Relaxed structures from a DFT study of these cases:
- cleavage on the (100) plane of MgO (Fm-3m)
- the (100) surface of MgO (Fm-3m); cut between atomic planes 2.10 Å apart, with Mg and O outermost on both sides

They can include metastable forms, forms that only their symmetry keeps from distorting, and reference structures, such as a clean host or a free molecule. Many lattices were held, and may come from another functional. Learned potentials proposed many of the starting structures, and made any amorphous part.

A slab (8 Mg and 8 O atoms), relaxed in r2SCAN with the first 4 atoms held:
16
Lattice="2.9665 0 0 0 2.9665 0 0 0 27.2" pbc="T T F"
Mg 0 0 12.543
O 1.483 1.483 12.543
O 0 0 14.641
Mg 1.483 1.483 14.641
O 0.005 0 6.226
Mg 1.489 1.483 6.272
Mg 0.004 0 8.344
O 1.488 1.483 8.351
O 0.002 0 10.445
Mg 1.486 1.483 10.446
Mg 2.964 0 16.738
O 1.481 1.483 16.739
O 2.962 0 18.833
Mg 1.479 1.483 18.841
Mg 2.961 0 20.912
O 1.478 1.483 20.958
